Relaxed crystal structures

CoZr15O32 (P1), relaxed in r2SCAN:
{"group": "P1", "cell": {"a": 7.303, "b": 11.247, "c": 7.327, "alpha": 108.22, "beta": 88.09, "gamma": 71.86}, "sites": [["Co", "1a", 0.4602, 0.8756, 0.586], ["Zr", "1a", 0.053, 0.1125, 0.9132], ["Zr", "1a", 0.0882, 0.1117, 0.4517], ["Zr", "1a", 0.4169, 0.8853, 0.0486], ["Zr", "1a", 0.8, 0.6167, 0.1647], ["Zr", "1a", 0.6998, 0.3815, 0.3341], ["Zr", "1a", 0.6652, 0.3826, 0.7998], ["Zr", "1a", 0.8358, 0.6154, 0.6961], ["Zr", "1a", 0.9504, 0.8855, 0.0841], ["Zr", "1a", 0.5472, 0.1113, 0.4193], ["Zr", "1a", 0.5823, 0.114, 0.9492], ["Zr", "1a", 0.9128, 0.8854, 0.5506], ["Zr", "1a", 0.3015, 0.6162, 0.6678], ["Zr", "1a", 0.1971, 0.3835, 0.8358], ["Zr", "1a", 0.1645, 0.3843, 0.302], ["Zr", "1a", 0.3354, 0.6164, 0.1933], ["O", "1a", 0.8802, 0.9768, 0.8584], ["O", "1a", 0.6166, 0.0216, 0.6413], ["O", "1a", 0.8594, 0.0219, 0.381], ["O", "1a", 0.6408, 0.9778, 0.1206], ["O", "1a", 0.6155, 0.5252, 0.6428], ["O", "1a", 0.8812, 0.4771, 0.8554], ["O", "1a", 0.6429, 0.4779, 0.1186], ["O", "1a", 0.8566, 0.5226, 0.3813], ["O", "1a", 0.9784, 0.2901, 0.3971], ["O", "1a", 0.5233, 0.7077, 0.096], ["O", "1a", 0.8934, 0.7113, 0.9765], ["O", "1a", 0.6012, 0.2903, 0.5221], ["O", "1a", 0.894, 0.2079, 0.7306], ["O", "1a", 0.6064, 0.7931, 0.7628], ["O", "1a", 0.2296, 0.7886, 0.8975], ["O", "1a", 0.2677, 0.211, 0.6059], ["O", "1a", 0.3796, 0.9754, 0.3579], ["O", "1a", 0.1207, 0.0226, 0.1402], ["O", "1a", 0.3616, 0.0189, 0.8762], ["O", "1a", 0.1467, 0.9764, 0.6202], ["O", "1a", 0.1179, 0.5222, 0.1416], ["O", "1a", 0.3798, 0.4859, 0.3608], ["O", "1a", 0.143, 0.4784, 0.6187], ["O", "1a", 0.3561, 0.5226, 0.8822], ["O", "1a", 0.4784, 0.2903, 0.8968], ["O", "1a", 0.0243, 0.71, 0.6016], ["O", "1a", 0.3977, 0.7257, 0.4826], ["O", "1a", 0.1049, 0.2889, 0.0211], ["O", "1a", 0.3932, 0.2105, 0.2316], ["O", "1a", 0.1032, 0.7881, 0.2698], ["O", "1a", 0.725, 0.7916, 0.3958], ["O", "1a", 0.7688, 0.2094, 0.1047]]}

CoZr15O32 (P1), relaxed in PBE0:
{"group": "P1", "cell": {"a": 7.287, "b": 11.233, "c": 7.313, "alpha": 108.16, "beta": 88.31, "gamma": 71.6}, "sites": [["Co", "1a", 0.4657, 0.8918, 0.5908], ["Zr", "1a", 0.0544, 0.1117, 0.9136], ["Zr", "1a", 0.0892, 0.1107, 0.4513], ["Zr", "1a", 0.4176, 0.8852, 0.0464], ["Zr", "1a", 0.8005, 0.6184, 0.165], ["Zr", "1a", 0.7005, 0.3816, 0.3343], ["Zr", "1a", 0.667, 0.3817, 0.7991], ["Zr", "1a", 0.8316, 0.6181, 0.6973], ["Zr", "1a", 0.9514, 0.8852, 0.0851], ["Zr", "1a", 0.5479, 0.1125, 0.4178], ["Zr", "1a", 0.5827, 0.1152, 0.9517], ["Zr", "1a", 0.9153, 0.8848, 0.5511], ["Zr", "1a", 0.2979, 0.6144, 0.6711], ["Zr", "1a", 0.1953, 0.3814, 0.8353], ["Zr", "1a", 0.1634, 0.3852, 0.3032], ["Zr", "1a", 0.3359, 0.6132, 0.1854], ["O", "1a", 0.8804, 0.9775, 0.86], ["O", "1a", 0.618, 0.0212, 0.6413], ["O", "1a", 0.8607, 0.021, 0.3813], ["O", "1a", 0.6418, 0.9788, 0.1212], ["O", "1a", 0.613, 0.5257, 0.6421], ["O", "1a", 0.8793, 0.4783, 0.8552], ["O", "1a", 0.6417, 0.4791, 0.1198], ["O", "1a", 0.8557, 0.523, 0.3822], ["O", "1a", 0.9807, 0.2888, 0.394], ["O", "1a", 0.5231, 0.7082, 0.0982], ["O", "1a", 0.8953, 0.711, 0.9772], ["O", "1a", 0.606, 0.2899, 0.5216], ["O", "1a", 0.8984, 0.2087, 0.7302], ["O", "1a", 0.603, 0.7924, 0.7628], ["O", "1a", 0.2298, 0.7865, 0.9008], ["O", "1a", 0.2692, 0.2107, 0.6043], ["O", "1a", 0.381, 0.9781, 0.357], ["O", "1a", 0.1205, 0.0207, 0.1398], ["O", "1a", 0.3616, 0.0238, 0.8833], ["O", "1a", 0.1469, 0.9746, 0.6199], ["O", "1a", 0.1184, 0.5208, 0.1403], ["O", "1a", 0.3784, 0.4903, 0.3635], ["O", "1a", 0.1422, 0.4778, 0.619], ["O", "1a", 0.3562, 0.5201, 0.8811], ["O", "1a", 0.48, 0.2895, 0.8939], ["O", "1a", 0.0242, 0.7106, 0.6058], ["O", "1a", 0.3852, 0.7345, 0.488], ["O", "1a", 0.1056, 0.2891, 0.0217], ["O", "1a", 0.3978, 0.2146, 0.234], ["O", "1a", 0.1084, 0.7869, 0.2731], ["O", "1a", 0.7315, 0.7902, 0.394], ["O", "1a", 0.7703, 0.2107, 0.1035]]}

Zr15ReO32 (P1), relaxed in r2SCAN:
{"group": "P1", "cell": {"a": 7.3, "b": 11.288, "c": 7.34, "alpha": 107.83, "beta": 88.27, "gamma": 71.58}, "sites": [["Re", "1a", 0.4681, 0.8739, 0.5523], ["Zr", "1a", 0.0531, 0.1159, 0.9228], ["Zr", "1a", 0.0838, 0.1145, 0.4564], ["Zr", "1a", 0.4124, 0.8862, 0.0415], ["Zr", "1a", 0.8018, 0.6126, 0.1583], ["Zr", "1a", 0.6992, 0.3827, 0.3343], ["Zr", "1a", 0.666, 0.383, 0.8005], ["Zr", "1a", 0.8328, 0.6176, 0.6965], ["Zr", "1a", 0.9487, 0.8853, 0.0882], ["Zr", "1a", 0.5477, 0.1166, 0.4205], ["Zr", "1a", 0.5797, 0.1148, 0.9534], ["Zr", "1a", 0.9195, 0.8865, 0.5554], ["Zr", "1a", 0.3025, 0.617, 0.6642], ["Zr", "1a", 0.1989, 0.3839, 0.8347], ["Zr", "1a", 0.1638, 0.3862, 0.3028], ["Zr", "1a", 0.3356, 0.6166, 0.1941], ["O", "1a", 0.8773, 0.9794, 0.8597], ["O", "1a", 0.6093, 0.0163, 0.6385], ["O", "1a", 0.8587, 0.023, 0.3896], ["O", "1a", 0.6413, 0.9784, 0.1266], ["O", "1a", 0.6184, 0.5222, 0.6415], ["O", "1a", 0.8818, 0.4778, 0.8552], ["O", "1a", 0.6437, 0.4762, 0.1155], ["O", "1a", 0.856, 0.5228, 0.3805], ["O", "1a", 0.9809, 0.2884, 0.3958], ["O", "1a", 0.5238, 0.7092, 0.0993], ["O", "1a", 0.8881, 0.7126, 0.9747], ["O", "1a", 0.6066, 0.2892, 0.5231], ["O", "1a", 0.8972, 0.2074, 0.7318], ["O", "1a", 0.5935, 0.793, 0.7546], ["O", "1a", 0.2275, 0.7881, 0.8974], ["O", "1a", 0.2692, 0.2099, 0.6057], ["O", "1a", 0.3787, 0.972, 0.357], ["O", "1a", 0.1154, 0.0198, 0.1452], ["O", "1a", 0.3545, 0.0372, 0.9122], ["O", "1a", 0.1572, 0.9737, 0.6293], ["O", "1a", 0.1187, 0.523, 0.1395], ["O", "1a", 0.3804, 0.4821, 0.3585], ["O", "1a", 0.1415, 0.4794, 0.6184], ["O", "1a", 0.3585, 0.5211, 0.879], ["O", "1a", 0.4806, 0.2878, 0.8926], ["O", "1a", 0.0201, 0.7112, 0.6049], ["O", "1a", 0.3949, 0.7132, 0.4726], ["O", "1a", 0.1001, 0.2939, 0.0244], ["O", "1a", 0.3962, 0.2153, 0.2395], ["O", "1a", 0.1006, 0.789, 0.2703], ["O", "1a", 0.7336, 0.7875, 0.3948], ["O", "1a", 0.7688, 0.2104, 0.1092]]}

Zr15RuO32 (P1), relaxed in r2SCAN:
{"group": "P1", "cell": {"a": 7.303, "b": 11.279, "c": 7.316, "alpha": 108.31, "beta": 88.11, "gamma": 71.84}, "sites": [["Ru", "1a", 0.459, 0.889, 0.5835], ["Zr", "1a", 0.0517, 0.1146, 0.9149], ["Zr", "1a", 0.0864, 0.1138, 0.4525], ["Zr", "1a", 0.4179, 0.8824, 0.0443], ["Zr", "1a", 0.7998, 0.6156, 0.1654], ["Zr", "1a", 0.6998, 0.3832, 0.3355], ["Zr", "1a", 0.6643, 0.3842, 0.801], ["Zr", "1a", 0.8334, 0.6172, 0.6977], ["Zr", "1a", 0.9493, 0.8858, 0.0844], ["Zr", "1a", 0.5466, 0.1143, 0.4181], ["Zr", "1a", 0.5826, 0.1168, 0.9521], ["Zr", "1a", 0.9161, 0.8841, 0.5507], ["Zr", "1a", 0.3042, 0.6192, 0.6646], ["Zr", "1a", 0.1985, 0.3866, 0.8358], ["Zr", "1a", 0.1642, 0.3856, 0.3025], ["Zr", "1a", 0.3354, 0.6197, 0.2021], ["O", "1a", 0.8785, 0.9784, 0.8585], ["O", "1a", 0.6154, 0.0225, 0.6395], ["O", "1a", 0.8597, 0.0225, 0.3816], ["O", "1a", 0.6385, 0.9789, 0.1212], ["O", "1a", 0.6194, 0.5212, 0.6414], ["O", "1a", 0.8819, 0.478, 0.8572], ["O", "1a", 0.6445, 0.4776, 0.1185], ["O", "1a", 0.8583, 0.5216, 0.3813], ["O", "1a", 0.9795, 0.2892, 0.396], ["O", "1a", 0.5216, 0.7092, 0.1016], ["O", "1a", 0.8851, 0.7141, 0.9809], ["O", "1a", 0.6029, 0.2892, 0.5207], ["O", "1a", 0.8942, 0.2068, 0.7301], ["O", "1a", 0.5973, 0.7897, 0.7639], ["O", "1a", 0.2261, 0.7886, 0.9013], ["O", "1a", 0.2678, 0.2117, 0.605], ["O", "1a", 0.3795, 0.9736, 0.3616], ["O", "1a", 0.1239, 0.0231, 0.1397], ["O", "1a", 0.3642, 0.0176, 0.869], ["O", "1a", 0.1504, 0.9734, 0.6223], ["O", "1a", 0.1176, 0.5229, 0.1425], ["O", "1a", 0.3817, 0.4815, 0.3583], ["O", "1a", 0.1427, 0.48, 0.6187], ["O", "1a", 0.3587, 0.5229, 0.8816], ["O", "1a", 0.4795, 0.29, 0.8953], ["O", "1a", 0.0192, 0.7115, 0.6062], ["O", "1a", 0.3897, 0.7191, 0.4812], ["O", "1a", 0.1066, 0.2888, 0.0199], ["O", "1a", 0.3926, 0.2095, 0.2292], ["O", "1a", 0.0944, 0.788, 0.2695], ["O", "1a", 0.718, 0.7896, 0.4084], ["O", "1a", 0.7694, 0.2097, 0.1054]]}

MnZr15O32 (P1), relaxed in r2SCAN:
{"group": "P1", "cell": {"a": 7.282, "b": 11.216, "c": 7.323, "alpha": 107.62, "beta": 88.29, "gamma": 71.8}, "sites": [["Mn", "1a", 0.482, 0.8682, 0.5493], ["Zr", "1a", 0.0537, 0.114, 0.9201], ["Zr", "1a", 0.0892, 0.11, 0.4581], ["Zr", "1a", 0.4133, 0.8867, 0.0426], ["Zr", "1a", 0.8017, 0.6117, 0.1569], ["Zr", "1a", 0.7011, 0.3802, 0.3333], ["Zr", "1a", 0.6664, 0.3827, 0.7993], ["Zr", "1a", 0.8334, 0.6185, 0.6936], ["Zr", "1a", 0.9475, 0.8862, 0.0888], ["Zr", "1a", 0.5468, 0.1139, 0.4215], ["Zr", "1a", 0.5778, 0.1135, 0.9519], ["Zr", "1a", 0.9178, 0.8882, 0.5576], ["Zr", "1a", 0.3054, 0.6186, 0.6642], ["Zr", "1a", 0.1984, 0.3841, 0.8345], ["Zr", "1a", 0.1639, 0.3857, 0.3031], ["Zr", "1a", 0.3363, 0.6186, 0.193], ["O", "1a", 0.876, 0.9787, 0.8615], ["O", "1a", 0.6081, 0.0114, 0.638], ["O", "1a", 0.8566, 0.0232, 0.3894], ["O", "1a", 0.6392, 0.9777, 0.1265], ["O", "1a", 0.6183, 0.5237, 0.6405], ["O", "1a", 0.8821, 0.4783, 0.8541], ["O", "1a", 0.6448, 0.475, 0.1142], ["O", "1a", 0.8572, 0.5223, 0.3789], ["O", "1a", 0.9804, 0.2882, 0.3977], ["O", "1a", 0.5262, 0.7063, 0.0896], ["O", "1a", 0.8852, 0.7142, 0.9726], ["O", "1a", 0.6034, 0.2897, 0.5236], ["O", "1a", 0.8964, 0.2077, 0.7319], ["O", "1a", 0.5941, 0.7966, 0.7468], ["O", "1a", 0.2261, 0.7892, 0.8971], ["O", "1a", 0.2699, 0.2089, 0.6059], ["O", "1a", 0.3846, 0.9651, 0.3619], ["O", "1a", 0.1187, 0.0192, 0.1483], ["O", "1a", 0.3534, 0.0352, 0.9084], ["O", "1a", 0.151, 0.9741, 0.6282], ["O", "1a", 0.119, 0.5229, 0.1377], ["O", "1a", 0.38, 0.4864, 0.3597], ["O", "1a", 0.142, 0.4805, 0.6183], ["O", "1a", 0.3583, 0.5222, 0.8786], ["O", "1a", 0.4806, 0.2872, 0.8919], ["O", "1a", 0.0233, 0.7108, 0.6], ["O", "1a", 0.4058, 0.7202, 0.4678], ["O", "1a", 0.1001, 0.2934, 0.0242], ["O", "1a", 0.3951, 0.2141, 0.2393], ["O", "1a", 0.0958, 0.7876, 0.2702], ["O", "1a", 0.7226, 0.7887, 0.396], ["O", "1a", 0.7689, 0.2085, 0.1091]]}

MnZr15O32 (P1), relaxed in PBE0:
{"group": "P1", "cell": {"a": 7.261, "b": 11.186, "c": 7.296, "alpha": 107.6, "beta": 88.37, "gamma": 71.83}, "sites": [["Mn", "1a", 0.4845, 0.8677, 0.5495], ["Zr", "1a", 0.0522, 0.1148, 0.92], ["Zr", "1a", 0.0882, 0.1107, 0.4583], ["Zr", "1a", 0.4121, 0.8876, 0.0436], ["Zr", "1a", 0.8015, 0.6117, 0.1556], ["Zr", "1a", 0.7005, 0.3806, 0.3332], ["Zr", "1a", 0.6656, 0.3832, 0.7992], ["Zr", "1a", 0.8339, 0.6186, 0.693], ["Zr", "1a", 0.947, 0.8865, 0.0886], ["Zr", "1a", 0.5459, 0.1144, 0.4215], ["Zr", "1a", 0.5765, 0.114, 0.9524], ["Zr", "1a", 0.9183, 0.8891, 0.558], ["Zr", "1a", 0.3053, 0.6194, 0.6641], ["Zr", "1a", 0.1981, 0.3844, 0.8343], ["Zr", "1a", 0.1635, 0.3859, 0.3027], ["Zr", "1a", 0.3358, 0.6195, 0.193], ["O", "1a", 0.8747, 0.9798, 0.8624], ["O", "1a", 0.6082, 0.0107, 0.6377], ["O", "1a", 0.8556, 0.0231, 0.3891], ["O", "1a", 0.6382, 0.9786, 0.1266], ["O", "1a", 0.6185, 0.5238, 0.64], ["O", "1a", 0.8814, 0.4792, 0.8545], ["O", "1a", 0.6435, 0.4761, 0.1143], ["O", "1a", 0.8576, 0.5222, 0.3779], ["O", "1a", 0.9805, 0.2883, 0.3952], ["O", "1a", 0.525, 0.7073, 0.0913], ["O", "1a", 0.8827, 0.715, 0.973], ["O", "1a", 0.6049, 0.2896, 0.5226], ["O", "1a", 0.8971, 0.2097, 0.7319], ["O", "1a", 0.5934, 0.7965, 0.7459], ["O", "1a", 0.2257, 0.7892, 0.8985], ["O", "1a", 0.2696, 0.2099, 0.6039], ["O", "1a", 0.3842, 0.9662, 0.3624], ["O", "1a", 0.1177, 0.0192, 0.1484], ["O", "1a", 0.3524, 0.035, 0.9086], ["O", "1a", 0.1463, 0.9763, 0.6282], ["O", "1a", 0.1192, 0.5228, 0.1368], ["O", "1a", 0.379, 0.4875, 0.3602], ["O", "1a", 0.141, 0.4816, 0.6185], ["O", "1a", 0.3584, 0.5222, 0.878], ["O", "1a", 0.4808, 0.2868, 0.8891], ["O", "1a", 0.0226, 0.7119, 0.602], ["O", "1a", 0.4042, 0.7213, 0.4688], ["O", "1a", 0.1021, 0.2933, 0.0232], ["O", "1a", 0.3963, 0.2152, 0.2387], ["O", "1a", 0.0939, 0.7875, 0.2703], ["O", "1a", 0.7218, 0.7885, 0.3971], ["O", "1a", 0.7682, 0.2098, 0.1072]]}

CrZr15O32 (P1), relaxed in r2SCAN:
{"group": "P1", "cell": {"a": 7.291, "b": 11.241, "c": 7.305, "alpha": 108.27, "beta": 88.11, "gamma": 71.92}, "sites": [["Cr", "1a", 0.4573, 0.886, 0.5854], ["Zr", "1a", 0.0527, 0.1129, 0.913], ["Zr", "1a", 0.0887, 0.1118, 0.4531], ["Zr", "1a", 0.4186, 0.8832, 0.0453], ["Zr", "1a", 0.7994, 0.6171, 0.167], ["Zr", "1a", 0.7007, 0.3818, 0.3346], ["Zr", "1a", 0.6648, 0.3842, 0.8011], ["Zr", "1a", 0.8332, 0.6177, 0.6967], ["Zr", "1a", 0.9494, 0.8862, 0.084], ["Zr", "1a", 0.5464, 0.1132, 0.4189], ["Zr", "1a", 0.581, 0.1154, 0.95], ["Zr", "1a", 0.9123, 0.8839, 0.5497], ["Zr", "1a", 0.305, 0.6191, 0.6649], ["Zr", "1a", 0.1976, 0.3868, 0.8363], ["Zr", "1a", 0.1642, 0.3852, 0.3027], ["Zr", "1a", 0.3358, 0.6203, 0.2019], ["O", "1a", 0.8781, 0.9778, 0.8572], ["O", "1a", 0.6119, 0.0183, 0.6389], ["O", "1a", 0.8583, 0.0224, 0.3823], ["O", "1a", 0.6384, 0.9783, 0.1206], ["O", "1a", 0.6185, 0.5226, 0.6416], ["O", "1a", 0.8819, 0.478, 0.8565], ["O", "1a", 0.6446, 0.4777, 0.1187], ["O", "1a", 0.8587, 0.5213, 0.381], ["O", "1a", 0.9792, 0.2889, 0.3971], ["O", "1a", 0.5226, 0.7079, 0.0963], ["O", "1a", 0.8854, 0.7145, 0.979], ["O", "1a", 0.6012, 0.2898, 0.5216], ["O", "1a", 0.894, 0.2062, 0.7298], ["O", "1a", 0.5977, 0.7923, 0.758], ["O", "1a", 0.2263, 0.7896, 0.8993], ["O", "1a", 0.2679, 0.2111, 0.6056], ["O", "1a", 0.3827, 0.9708, 0.3642], ["O", "1a", 0.1247, 0.0228, 0.1411], ["O", "1a", 0.3633, 0.0152, 0.8663], ["O", "1a", 0.1523, 0.9722, 0.6206], ["O", "1a", 0.1177, 0.5231, 0.1424], ["O", "1a", 0.3815, 0.4831, 0.3591], ["O", "1a", 0.143, 0.4802, 0.6189], ["O", "1a", 0.3582, 0.5236, 0.8823], ["O", "1a", 0.4795, 0.2896, 0.8952], ["O", "1a", 0.0216, 0.7104, 0.6022], ["O", "1a", 0.3948, 0.7239, 0.4815], ["O", "1a", 0.1066, 0.2882, 0.0199], ["O", "1a", 0.3919, 0.2085, 0.2296], ["O", "1a", 0.0942, 0.7878, 0.2686], ["O", "1a", 0.7133, 0.7908, 0.4071], ["O", "1a", 0.769, 0.2084, 0.1052]]}

Zr15MoO32 (P1), relaxed in r2SCAN:
{"group": "P1", "cell": {"a": 7.315, "b": 11.286, "c": 7.324, "alpha": 108.3, "beta": 88.11, "gamma": 71.79}, "sites": [["Mo", "1a", 0.4568, 0.8873, 0.5839], ["Zr", "1a", 0.0508, 0.1147, 0.9153], ["Zr", "1a", 0.0851, 0.1143, 0.4519], ["Zr", "1a", 0.4172, 0.8834, 0.0459], ["Zr", "1a", 0.8004, 0.6157, 0.165], ["Zr", "1a", 0.6994, 0.3837, 0.3355], ["Zr", "1a", 0.6643, 0.3844, 0.8012], ["Zr", "1a", 0.8345, 0.6166, 0.6982], ["Zr", "1a", 0.9501, 0.8853, 0.0838], ["Zr", "1a", 0.5474, 0.1149, 0.4177], ["Zr", "1a", 0.5828, 0.1164, 0.952], ["Zr", "1a", 0.9171, 0.8845, 0.5501], ["Zr", "1a", 0.3032, 0.6178, 0.6643], ["Zr", "1a", 0.1985, 0.3857, 0.8358], ["Zr", "1a", 0.1642, 0.3852, 0.3021], ["Zr", "1a", 0.3356, 0.6182, 0.2005], ["O", "1a", 0.8788, 0.9782, 0.859], ["O", "1a", 0.6178, 0.0221, 0.64], ["O", "1a", 0.8594, 0.0224, 0.3807], ["O", "1a", 0.6392, 0.9784, 0.121], ["O", "1a", 0.6188, 0.522, 0.642], ["O", "1a", 0.8819, 0.4778, 0.857], ["O", "1a", 0.6439, 0.4778, 0.1185], ["O", "1a", 0.8579, 0.5219, 0.3815], ["O", "1a", 0.9792, 0.2893, 0.396], ["O", "1a", 0.5218, 0.7095, 0.1019], ["O", "1a", 0.889, 0.7127, 0.9802], ["O", "1a", 0.6035, 0.2895, 0.5211], ["O", "1a", 0.8942, 0.2082, 0.7307], ["O", "1a", 0.6008, 0.7899, 0.7651], ["O", "1a", 0.2281, 0.7887, 0.8989], ["O", "1a", 0.2682, 0.211, 0.6053], ["O", "1a", 0.3797, 0.9745, 0.3605], ["O", "1a", 0.1224, 0.0228, 0.1401], ["O", "1a", 0.3624, 0.0196, 0.873], ["O", "1a", 0.1467, 0.9745, 0.6212], ["O", "1a", 0.1179, 0.5227, 0.1425], ["O", "1a", 0.3817, 0.4804, 0.3579], ["O", "1a", 0.1428, 0.4792, 0.6186], ["O", "1a", 0.3581, 0.5226, 0.8814], ["O", "1a", 0.4791, 0.2899, 0.8954], ["O", "1a", 0.02, 0.7112, 0.6056], ["O", "1a", 0.3916, 0.717, 0.48], ["O", "1a", 0.1057, 0.2891, 0.0206], ["O", "1a", 0.3933, 0.2101, 0.2306], ["O", "1a", 0.0987, 0.7887, 0.2691], ["O", "1a", 0.722, 0.7896, 0.4038], ["O", "1a", 0.769, 0.21, 0.1056]]}

CuZr15O32 (P1), relaxed in r2SCAN:
{"group": "P1", "cell": {"a": 7.319, "b": 11.255, "c": 7.31, "alpha": 108.01, "beta": 88.14, "gamma": 71.91}, "sites": [["Cu", "1a", 0.4739, 0.8692, 0.5495], ["Zr", "1a", 0.0465, 0.1179, 0.9207], ["Zr", "1a", 0.0896, 0.1112, 0.4564], ["Zr", "1a", 0.4171, 0.8814, 0.0448], ["Zr", "1a", 0.8022, 0.6133, 0.1615], ["Zr", "1a", 0.6994, 0.3834, 0.337], ["Zr", "1a", 0.6634, 0.3841, 0.8003], ["Zr", "1a", 0.8308, 0.6202, 0.6979], ["Zr", "1a", 0.9501, 0.8853, 0.0894], ["Zr", "1a", 0.5484, 0.1097, 0.4231], ["Zr", "1a", 0.5889, 0.1155, 0.9514], ["Zr", "1a", 0.9167, 0.8845, 0.5543], ["Zr", "1a", 0.304, 0.6188, 0.6638], ["Zr", "1a", 0.1974, 0.386, 0.8353], ["Zr", "1a", 0.1605, 0.3867, 0.3043], ["Zr", "1a", 0.3374, 0.6172, 0.1988], ["O", "1a", 0.8803, 0.9778, 0.8603], ["O", "1a", 0.6087, 0.0164, 0.6439], ["O", "1a", 0.8595, 0.0227, 0.3906], ["O", "1a", 0.6435, 0.978, 0.126], ["O", "1a", 0.6187, 0.5218, 0.6413], ["O", "1a", 0.8808, 0.4785, 0.8549], ["O", "1a", 0.6444, 0.4754, 0.1164], ["O", "1a", 0.8579, 0.5221, 0.3818], ["O", "1a", 0.9793, 0.2878, 0.3969], ["O", "1a", 0.5254, 0.707, 0.0969], ["O", "1a", 0.8897, 0.7129, 0.9759], ["O", "1a", 0.6007, 0.2876, 0.519], ["O", "1a", 0.8916, 0.2078, 0.7319], ["O", "1a", 0.5951, 0.7973, 0.7626], ["O", "1a", 0.2282, 0.7884, 0.8995], ["O", "1a", 0.2682, 0.2113, 0.6057], ["O", "1a", 0.3804, 0.971, 0.3572], ["O", "1a", 0.1191, 0.0213, 0.1438], ["O", "1a", 0.3537, 0.044, 0.9184], ["O", "1a", 0.1561, 0.9785, 0.6352], ["O", "1a", 0.118, 0.5242, 0.1423], ["O", "1a", 0.3816, 0.4778, 0.3566], ["O", "1a", 0.1403, 0.4808, 0.6191], ["O", "1a", 0.3589, 0.5216, 0.8793], ["O", "1a", 0.479, 0.2887, 0.8938], ["O", "1a", 0.0224, 0.7105, 0.6041], ["O", "1a", 0.4029, 0.7087, 0.4716], ["O", "1a", 0.0968, 0.2952, 0.0243], ["O", "1a", 0.3911, 0.2069, 0.2291], ["O", "1a", 0.1034, 0.7903, 0.2722], ["O", "1a", 0.7375, 0.7884, 0.39], ["O", "1a", 0.7688, 0.2104, 0.1084]]}

Zr15VO32 (P1), relaxed in r2SCAN:
{"group": "P1", "cell": {"a": 7.293, "b": 11.249, "c": 7.315, "alpha": 108.28, "beta": 88.1, "gamma": 71.82}, "sites": [["V", "1a", 0.4633, 0.879, 0.5865], ["Zr", "1a", 0.0547, 0.1121, 0.9115], ["Zr", "1a", 0.0899, 0.1116, 0.4523], ["Zr", "1a", 0.418, 0.8852, 0.0481], ["Zr", "1a", 0.7989, 0.6171, 0.1664], ["Zr", "1a", 0.7007, 0.3814, 0.3343], ["Zr", "1a", 0.6652, 0.3834, 0.8007], ["Zr", "1a", 0.8357, 0.6154, 0.6968], ["Zr", "1a", 0.9508, 0.8858, 0.0831], ["Zr", "1a", 0.5477, 0.1124, 0.4187], ["Zr", "1a", 0.5823, 0.1149, 0.9493], ["Zr", "1a", 0.9158, 0.8857, 0.5506], ["Zr", "1a", 0.304, 0.618, 0.665], ["Zr", "1a", 0.1983, 0.3857, 0.8363], ["Zr", "1a", 0.1647, 0.3843, 0.3017], ["Zr", "1a", 0.3356, 0.6188, 0.2], ["O", "1a", 0.8805, 0.9776, 0.8578], ["O", "1a", 0.6171, 0.0198, 0.6398], ["O", "1a", 0.8598, 0.0221, 0.3804], ["O", "1a", 0.6405, 0.9778, 0.1192], ["O", "1a", 0.6182, 0.5232, 0.6428], ["O", "1a", 0.8822, 0.4777, 0.8574], ["O", "1a", 0.6441, 0.478, 0.1188], ["O", "1a", 0.8576, 0.5222, 0.3811], ["O", "1a", 0.9794, 0.2895, 0.3974], ["O", "1a", 0.5223, 0.7083, 0.0969], ["O", "1a", 0.8865, 0.7137, 0.9785], ["O", "1a", 0.6018, 0.2899, 0.5219], ["O", "1a", 0.8953, 0.2069, 0.7298], ["O", "1a", 0.5998, 0.792, 0.7571], ["O", "1a", 0.2283, 0.7894, 0.8978], ["O", "1a", 0.2688, 0.211, 0.6061], ["O", "1a", 0.383, 0.9731, 0.3603], ["O", "1a", 0.1239, 0.0229, 0.1402], ["O", "1a", 0.3646, 0.0153, 0.868], ["O", "1a", 0.1515, 0.9721, 0.6181], ["O", "1a", 0.1177, 0.5228, 0.1424], ["O", "1a", 0.3812, 0.4829, 0.3592], ["O", "1a", 0.1427, 0.4797, 0.6189], ["O", "1a", 0.3572, 0.5235, 0.8822], ["O", "1a", 0.4796, 0.2902, 0.8963], ["O", "1a", 0.0202, 0.7108, 0.6022], ["O", "1a", 0.3943, 0.7231, 0.4818], ["O", "1a", 0.1072, 0.2881, 0.0199], ["O", "1a", 0.3933, 0.2091, 0.2304], ["O", "1a", 0.0958, 0.7872, 0.2676], ["O", "1a", 0.7108, 0.7937, 0.4062], ["O", "1a", 0.7697, 0.2089, 0.1044]]}
